Relaxed structures from a DFT study of these cases:
- ethanol adsorbed on bare Co(0001)
- the reaction EtOH → C2H5O* + H* (by C-H scission; EtOH = ethanol) on bare Co(0001)
- the reaction EtOH → OEt* + H* (by O-H scission; EtOH = ethanol) on bare Co(0001)

They can include metastable forms and reference structures, such as a clean host or a free molecule. Learned potentials proposed many of the starting structures, and made any amorphous part.

A slab (C2Co64H6O, net moment 114.6 μB), relaxed in r2SCAN+rVV10 with the first 32 atoms held:
73
Lattice="9.8533 0 0 -4.9267 8.5332 0 0 0 25" pbc="T T F"
Co 0 1.422 6
Co 2.463 1.422 6
Co 4.927 1.422 6
Co 7.39 1.422 6
Co -1.232 3.556 6
Co 1.232 3.556 6
Co 3.695 3.556 6
Co 6.158 3.556 6
Co -2.463 5.689 6
Co 0 5.689 6
Co 2.463 5.689 6
Co 4.927 5.689 6
Co -3.695 7.822 6
Co -1.232 7.822 6
Co 1.232 7.822 6
Co 3.695 7.822 6
Co 1.232 0.711 8.001
Co 3.695 0.711 8.001
Co 6.158 0.711 8.001
Co 8.622 0.711 8.001
Co 0 2.844 8.001
Co 2.463 2.844 8.001
Co 4.927 2.844 8.001
Co 7.39 2.844 8.001
Co -1.232 4.978 8.001
Co 1.232 4.978 8.001
Co 3.695 4.978 8.001
Co 6.158 4.978 8.001
Co -2.463 7.111 8.001
Co 0 7.111 8.001
Co 2.463 7.111 8.001
Co 4.927 7.111 8.001
Co 0.013 1.415 10.09
Co 2.442 1.415 10.086
Co 4.922 1.428 10.054
Co 7.385 1.428 10.054
Co -1.237 3.556 10.056
Co 1.226 3.563 10.053
Co 3.694 3.558 10.053
Co 6.154 3.558 10.069
Co -2.47 5.691 10.054
Co -0.004 5.692 10.063
Co 2.459 5.691 10.064
Co 4.924 5.689 10.054
Co -3.699 7.843 10.088
Co -1.232 7.822 10.053
Co 1.227 7.825 10.063
Co 3.686 7.822 10.053
Co 3.709 0.717 11.968
Co 6.153 0.713 11.986
Co 8.6 0.712 11.969
Co 4.921 2.846 11.994
Co 7.386 2.847 11.989
Co -0.009 2.859 11.975
Co 2.473 2.865 11.963
Co -1.235 4.98 11.983
Co 1.23 4.982 11.989
Co 3.692 4.98 11.988
Co 6.155 4.98 11.989
Co -2.46 7.102 11.972
Co -0.002 7.114 11.987
Co 2.457 7.112 11.989
Co 4.911 7.099 11.967
Co 1.229 0.711 12.14
O 1.188 0.845 14.256
H 1.995 1.28 14.562
H -2.562 6.923 14.578
H 4.948 7.781 14.67
C -4.098 8.317 15.174
C -2.936 7.409 15.485
H -2.111 7.96 15.945
H 0.423 0.248 16.078
H -3.25 6.626 16.179

A slab (C2Co64H6O, net moment 114.6 μB), relaxed in r2SCAN+rVV10 with the first 32 atoms held:
73
Lattice="9.8533 0 0 -4.9267 8.5332 0 0 0 25" pbc="T T F"
Co 0 1.422 6
Co 2.463 1.422 6
Co 4.927 1.422 6
Co 7.39 1.422 6
Co -1.232 3.556 6
Co 1.232 3.556 6
Co 3.695 3.556 6
Co 6.158 3.556 6
Co -2.463 5.689 6
Co 0 5.689 6
Co 2.463 5.689 6
Co 4.927 5.689 6
Co -3.695 7.822 6
Co -1.232 7.822 6
Co 1.232 7.822 6
Co 3.695 7.822 6
Co 1.232 0.711 8.001
Co 3.695 0.711 8.001
Co 6.158 0.711 8.001
Co 8.622 0.711 8.001
Co 0 2.844 8.001
Co 2.463 2.844 8.001
Co 4.927 2.844 8.001
Co 7.39 2.844 8.001
Co -1.232 4.978 8.001
Co 1.232 4.978 8.001
Co 3.695 4.978 8.001
Co 6.158 4.978 8.001
Co -2.463 7.111 8.001
Co 0 7.111 8.001
Co 2.463 7.111 8.001
Co 4.927 7.111 8.001
Co 0.011 1.416 10.09
Co 2.442 1.416 10.092
Co 4.922 1.427 10.053
Co 7.387 1.427 10.056
Co -1.238 3.556 10.055
Co 1.228 3.562 10.056
Co 3.692 3.556 10.055
Co 6.155 3.558 10.068
Co -2.471 5.69 10.054
Co -0.005 5.692 10.062
Co 2.459 5.692 10.062
Co 4.925 5.688 10.051
Co -3.699 7.847 10.085
Co -1.231 7.822 10.052
Co 1.227 7.824 10.064
Co 3.685 7.824 10.052
Co 3.709 0.708 11.968
Co 6.155 0.712 11.985
Co 8.605 0.709 11.975
Co 4.926 2.847 11.986
Co 7.386 2.846 11.988
Co -0.013 2.859 11.973
Co 2.468 2.862 11.975
Co -1.237 4.981 11.986
Co 1.227 4.985 11.985
Co 3.693 4.982 11.984
Co 6.154 4.983 11.994
Co -2.462 7.096 11.966
Co -0.005 7.113 11.989
Co 2.46 7.111 11.99
Co 4.913 7.092 11.959
Co 1.232 0.714 12.145
O 1.176 0.588 14.291
H 2.394 2.967 14.431
H -3.932 8.175 14.383
H 3.232 0.612 14.643
C 2.305 0.932 15.138
C 2.291 2.416 15.374
H 1.36 2.73 15.849
H 3.132 2.7 16.009
H 2.201 0.381 16.076

A slab (C2Co64H6O, net moment 114.6 μB), relaxed in r2SCAN+rVV10 with the first 32 atoms held:
73
Lattice="9.8533 0 0 -4.9267 8.5332 0 0 0 25" pbc="T T F"
Co 0 1.422 6
Co 2.463 1.422 6
Co 4.927 1.422 6
Co 7.39 1.422 6
Co -1.232 3.556 6
Co 1.232 3.556 6
Co 3.695 3.556 6
Co 6.158 3.556 6
Co -2.463 5.689 6
Co 0 5.689 6
Co 2.463 5.689 6
Co 4.927 5.689 6
Co -3.695 7.822 6
Co -1.232 7.822 6
Co 1.232 7.822 6
Co 3.695 7.822 6
Co 1.232 0.711 8.001
Co 3.695 0.711 8.001
Co 6.158 0.711 8.001
Co 8.622 0.711 8.001
Co 0 2.844 8.001
Co 2.463 2.844 8.001
Co 4.927 2.844 8.001
Co 7.39 2.844 8.001
Co -1.232 4.978 8.001
Co 1.232 4.978 8.001
Co 3.695 4.978 8.001
Co 6.158 4.978 8.001
Co -2.463 7.111 8.001
Co 0 7.111 8.001
Co 2.463 7.111 8.001
Co 4.927 7.111 8.001
Co -3.701 7.832 10.049
Co -0.004 1.426 10.065
Co 2.457 1.426 10.064
Co 4.924 1.426 10.055
Co 7.384 1.425 10.054
Co -1.232 3.556 10.057
Co 1.227 3.56 10.062
Co 3.688 3.556 10.056
Co 6.153 3.576 10.09
Co -2.486 5.68 10.087
Co -0.006 5.695 10.055
Co 2.458 5.695 10.053
Co 4.94 5.681 10.088
Co -1.232 7.825 10.051
Co 1.227 7.826 10.067
Co 3.688 7.824 10.053
Co 1.229 0.714 11.993
Co 3.689 0.713 11.985
Co 6.156 0.712 11.985
Co 8.618 0.713 11.986
Co -0.002 2.846 11.989
Co 2.456 2.846 11.986
Co 4.913 2.835 11.976
Co 7.395 2.836 11.973
Co -1.221 4.985 11.975
Co 1.227 4.982 11.985
Co 3.671 4.985 11.968
Co -2.457 7.134 11.959
Co -0.006 7.115 11.991
Co 2.461 7.116 11.988
Co 4.917 7.13 11.966
Co 6.155 4.981 12.146
O 6.191 5.133 14.291
H 5.069 2.721 14.402
H 6.339 6.084 14.383
H 4.134 5.047 14.626
C 5.065 4.751 15.127
C 5.12 3.267 15.353
H 6.043 2.98 15.857
H 4.265 2.95 15.954
H 5.147 5.301 16.068

A slab (C2Co64H6O, net moment 114.6 μB), relaxed in r2SCAN+rVV10 with the first 32 atoms held:
73
Lattice="9.8533 0 0 -4.9267 8.5332 0 0 0 25" pbc="T T F"
Co 0 1.422 6
Co 2.463 1.422 6
Co 4.927 1.422 6
Co 7.39 1.422 6
Co -1.232 3.556 6
Co 1.232 3.556 6
Co 3.695 3.556 6
Co 6.158 3.556 6
Co -2.463 5.689 6
Co 0 5.689 6
Co 2.463 5.689 6
Co 4.927 5.689 6
Co -3.695 7.822 6
Co -1.232 7.822 6
Co 1.232 7.822 6
Co 3.695 7.822 6
Co 1.232 0.711 8.001
Co 3.695 0.711 8.001
Co 6.158 0.711 8.001
Co 8.622 0.711 8.001
Co 0 2.844 8.001
Co 2.463 2.844 8.001
Co 4.927 2.844 8.001
Co 7.39 2.844 8.001
Co -1.232 4.978 8.001
Co 1.232 4.978 8.001
Co 3.695 4.978 8.001
Co 6.158 4.978 8.001
Co -2.463 7.111 8.001
Co 0 7.111 8.001
Co 2.463 7.111 8.001
Co 4.927 7.111 8.001
Co -0.004 1.424 10.069
Co 2.458 1.423 10.057
Co 4.92 1.43 10.052
Co 7.39 1.424 10.051
Co -1.233 3.558 10.054
Co 1.225 3.557 10.053
Co 3.691 3.558 10.064
Co 6.154 3.557 10.062
Co -2.471 5.689 10.056
Co -0.006 5.71 10.091
Co 2.463 5.688 10.051
Co 4.922 5.692 10.062
Co -3.699 7.827 10.055
Co -1.22 7.815 10.09
Co 1.208 7.814 10.086
Co 3.69 7.828 10.054
Co 1.229 0.714 11.99
Co 3.689 0.726 11.976
Co 6.167 0.733 11.96
Co 8.615 0.713 11.995
Co -0.003 2.845 11.986
Co 2.46 2.848 11.985
Co 4.924 2.848 11.99
Co 7.386 2.845 11.984
Co -1.245 4.965 11.975
Co 1.241 4.966 11.968
Co 3.691 4.981 11.989
Co 6.15 4.979 11.985
Co -2.481 7.115 11.973
Co 2.477 7.118 11.965
Co 4.921 7.114 11.986
Co -0.002 7.111 12.147
O 0.098 7.209 14.295
H -1.41 5.021 14.436
H 0.836 7.828 14.386
H 1.072 5.392 14.611
C 0.355 6.046 15.126
C -0.948 5.342 15.379
H -1.654 5.993 15.895
H -0.778 4.446 15.978
H 0.807 6.393 16.058

A slab (C2Co64H6O, net moment 114.6 μB), relaxed in r2SCAN+rVV10 with the first 32 atoms held:
73
Lattice="9.8533 0 0 -4.9267 8.5332 0 0 0 25" pbc="T T F"
Co 0 1.422 6
Co 2.463 1.422 6
Co 4.927 1.422 6
Co 7.39 1.422 6
Co -1.232 3.556 6
Co 1.232 3.556 6
Co 3.695 3.556 6
Co 6.158 3.556 6
Co -2.463 5.689 6
Co 0 5.689 6
Co 2.463 5.689 6
Co 4.927 5.689 6
Co -3.695 7.822 6
Co -1.232 7.822 6
Co 1.232 7.822 6
Co 3.695 7.822 6
Co 1.232 0.711 8.001
Co 3.695 0.711 8.001
Co 6.158 0.711 8.001
Co 8.622 0.711 8.001
Co 0 2.844 8.001
Co 2.463 2.844 8.001
Co 4.927 2.844 8.001
Co 7.39 2.844 8.001
Co -1.232 4.978 8.001
Co 1.232 4.978 8.001
Co 3.695 4.978 8.001
Co 6.158 4.978 8.001
Co -2.463 7.111 8.001
Co 0 7.111 8.001
Co 2.463 7.111 8.001
Co 4.927 7.111 8.001
Co 0.012 1.415 10.09
Co 2.439 1.414 10.085
Co 4.921 1.428 10.054
Co 7.386 1.427 10.055
Co -1.237 3.556 10.056
Co 1.225 3.563 10.052
Co 3.695 3.557 10.051
Co 6.154 3.558 10.069
Co -2.47 5.691 10.053
Co -0.004 5.692 10.064
Co 2.458 5.691 10.062
Co 4.924 5.691 10.055
Co -3.701 7.843 10.09
Co -1.232 7.821 10.052
Co 1.226 7.825 10.063
Co 3.687 7.822 10.057
Co 3.709 0.718 11.965
Co 6.151 0.715 11.985
Co 8.603 0.714 11.973
Co 4.921 2.846 11.994
Co 7.388 2.847 11.988
Co -0.006 2.86 11.975
Co 2.472 2.866 11.959
Co -1.235 4.98 11.986
Co 1.23 4.981 11.99
Co 3.69 4.979 11.984
Co 6.156 4.978 11.986
Co -2.454 7.1 11.969
Co -0.005 7.115 11.989
Co 2.455 7.112 11.984
Co 4.913 7.099 11.975
Co 1.229 0.71 12.145
O 1.319 0.821 14.292
H 2.058 1.441 14.378
H 4.782 7.12 14.421
H -2.612 7.555 14.649
C -3.352 8.202 15.139
C 5.203 7.48 15.367
H 4.468 8.134 15.838
H 5.369 6.608 16.002
H 1.996 0.033 16.08

A slab (C2Co64H6O, net moment 114.6 μB), relaxed in r2SCAN+rVV10 with the first 32 atoms held:
73
Lattice="9.8533 0 0 -4.9267 8.5332 0 0 0 25" pbc="T T F"
Co 0 1.422 6
Co 2.463 1.422 6
Co 4.927 1.422 6
Co 7.39 1.422 6
Co -1.232 3.556 6
Co 1.232 3.556 6
Co 3.695 3.556 6
Co 6.158 3.556 6
Co -2.463 5.689 6
Co 0 5.689 6
Co 2.463 5.689 6
Co 4.927 5.689 6
Co -3.695 7.822 6
Co -1.232 7.822 6
Co 1.232 7.822 6
Co 3.695 7.822 6
Co 1.232 0.711 8.001
Co 3.695 0.711 8.001
Co 6.158 0.711 8.001
Co 8.622 0.711 8.001
Co 0 2.844 8.001
Co 2.463 2.844 8.001
Co 4.927 2.844 8.001
Co 7.39 2.844 8.001
Co -1.232 4.978 8.001
Co 1.232 4.978 8.001
Co 3.695 4.978 8.001
Co 6.158 4.978 8.001
Co -2.463 7.111 8.001
Co 0 7.111 8.001
Co 2.463 7.111 8.001
Co 4.927 7.111 8.001
Co 0.012 1.416 10.09
Co 2.441 1.415 10.085
Co 4.922 1.428 10.054
Co 7.385 1.427 10.055
Co -1.237 3.556 10.056
Co 1.225 3.563 10.053
Co 3.694 3.558 10.053
Co 6.154 3.558 10.069
Co -2.47 5.69 10.053
Co -0.004 5.692 10.064
Co 2.459 5.691 10.064
Co 4.924 5.69 10.054
Co -3.7 7.844 10.087
Co -1.231 7.822 10.052
Co 1.227 7.825 10.065
Co 3.686 7.823 10.054
Co 3.708 0.716 11.968
Co 6.153 0.713 11.987
Co 8.601 0.713 11.971
Co 4.92 2.845 11.994
Co 7.386 2.847 11.989
Co -0.009 2.86 11.975
Co 2.473 2.865 11.963
Co -1.236 4.981 11.986
Co 1.23 4.981 11.99
Co 3.692 4.98 11.988
Co 6.156 4.98 11.989
Co -2.457 7.101 11.967
Co -0.004 7.114 11.991
Co 2.457 7.112 11.99
Co 4.913 7.098 11.969
Co 1.229 0.711 12.137
O 1.228 0.808 14.255
H 2.039 1.283 14.484
H -2.971 7.474 14.831
H 5.126 7.677 14.763
C -3.796 8.152 15.078
C -3.815 8.517 16.541
H 2.045 0.469 16.838
H 0.282 0.656 16.76
H -3.928 7.616 17.146

A slab (C2Co64H6O, net moment 114.9 μB), relaxed in r2SCAN+rVV10 with the first 32 atoms held:
73
Lattice="9.8533 0 0 -4.9267 8.5332 0 0 0 25" pbc="T T F"
Co 0 1.422 6
Co 2.463 1.422 6
Co 4.927 1.422 6
Co 7.39 1.422 6
Co -1.232 3.556 6
Co 1.232 3.556 6
Co 3.695 3.556 6
Co 6.158 3.556 6
Co -2.463 5.689 6
Co 0 5.689 6
Co 2.463 5.689 6
Co 4.927 5.689 6
Co -3.695 7.822 6
Co -1.232 7.822 6
Co 1.232 7.822 6
Co 3.695 7.822 6
Co 1.232 0.711 8.001
Co 3.695 0.711 8.001
Co 6.158 0.711 8.001
Co 8.622 0.711 8.001
Co 0 2.844 8.001
Co 2.463 2.844 8.001
Co 4.927 2.844 8.001
Co 7.39 2.844 8.001
Co -1.232 4.978 8.001
Co 1.232 4.978 8.001
Co 3.695 4.978 8.001
Co 6.158 4.978 8.001
Co -2.463 7.111 8.001
Co 0 7.111 8.001
Co 2.463 7.111 8.001
Co 4.927 7.111 8.001
Co 3.7 3.552 10.041
Co 0.008 1.424 10.068
Co 2.451 1.419 10.068
Co 4.918 1.421 10.061
Co 7.388 1.428 10.051
Co -1.236 3.565 10.063
Co 1.226 3.565 10.063
Co 6.157 3.559 10.05
Co -2.459 5.702 10.072
Co -0.002 5.693 10.055
Co 2.453 5.688 10.058
Co 4.926 5.711 10.061
Co -3.707 7.816 10.125
Co -1.241 7.817 10.078
Co 1.222 7.831 10.052
Co 3.7 7.82 10.071
Co 3.681 4.957 11.949
Co 3.717 0.713 11.98
Co 6.159 0.706 11.979
Co 8.608 0.724 11.967
Co -0.004 2.832 11.978
Co 4.929 2.847 11.982
Co 2.464 2.873 11.959
Co 7.395 2.856 11.982
Co -1.249 4.988 12.02
Co 1.227 4.973 12.027
Co 6.176 4.971 11.95
Co 0.013 7.103 12.008
Co 2.451 7.114 11.961
Co 1.25 0.728 12.058
Co 4.879 7.073 12.086
Co -2.457 7.174 12.09
H -0.011 5.691 13.044
C -2.846 8.314 13.845
H 1.506 0.74 13.962
O 4.98 7.107 14.209
H 3.057 0.025 14.284
H 4.596 6.297 14.567
C -3.541 7.304 14.737
H -3.002 6.351 14.753
H -3.646 7.677 15.764

A slab (C2Co64H6O, net moment 115.2 μB), relaxed in r2SCAN+rVV10 with the first 32 atoms held:
73
Lattice="9.8533 0 0 -4.9267 8.5332 0 0 0 25" pbc="T T F"
Co 0 1.422 6
Co 2.463 1.422 6
Co 4.927 1.422 6
Co 7.39 1.422 6
Co -1.232 3.556 6
Co 1.232 3.556 6
Co 3.695 3.556 6
Co 6.158 3.556 6
Co -2.463 5.689 6
Co 0 5.689 6
Co 2.463 5.689 6
Co 4.927 5.689 6
Co -3.695 7.822 6
Co -1.232 7.822 6
Co 1.232 7.822 6
Co 3.695 7.822 6
Co 1.232 0.711 8.001
Co 3.695 0.711 8.001
Co 6.158 0.711 8.001
Co 8.622 0.711 8.001
Co 0 2.844 8.001
Co 2.463 2.844 8.001
Co 4.927 2.844 8.001
Co 7.39 2.844 8.001
Co -1.232 4.978 8.001
Co 1.232 4.978 8.001
Co 3.695 4.978 8.001
Co 6.158 4.978 8.001
Co -2.463 7.111 8.001
Co 0 7.111 8.001
Co 2.463 7.111 8.001
Co 4.927 7.111 8.001
Co 4.923 1.428 10.042
Co 7.386 1.425 10.039
Co -0.004 5.69 10.04
Co 2.462 5.69 10.05
Co -1.238 7.823 10.042
Co 3.692 7.822 10.049
Co 0.002 1.426 10.106
Co 2.455 1.426 10.109
Co -1.224 3.55 10.051
Co 1.228 3.552 10.105
Co 3.678 3.558 10.063
Co 6.154 3.562 10.052
Co -2.471 5.689 10.053
Co 4.926 5.689 10.063
Co -3.707 7.835 10.066
Co 1.232 7.822 10.071
Co 3.734 0.688 11.966
Co 6.157 0.718 11.974
Co 8.578 0.703 11.959
Co 7.394 2.845 11.967
Co 4.913 2.852 11.969
Co -1.233 4.974 11.966
Co 1.216 5.018 11.962
Co 3.688 4.967 12.013
Co 6.164 4.974 11.988
Co -2.476 7.12 11.97
Co -0.008 7.109 11.972
Co 2.463 7.111 12.017
Co 4.931 7.124 12.015
Co 1.226 0.687 12.112
Co -0.016 2.851 12.108
Co 2.484 2.86 12.103
H 3.71 6.39 12.994
O 1.243 2.137 13.446
C 1.261 2.146 14.885
H 2.182 4.083 15.049
H 0.408 4.113 15.061
H 0.368 1.611 15.22
H 2.146 1.584 15.197
C 1.288 3.562 15.402
H 1.295 3.561 16.494
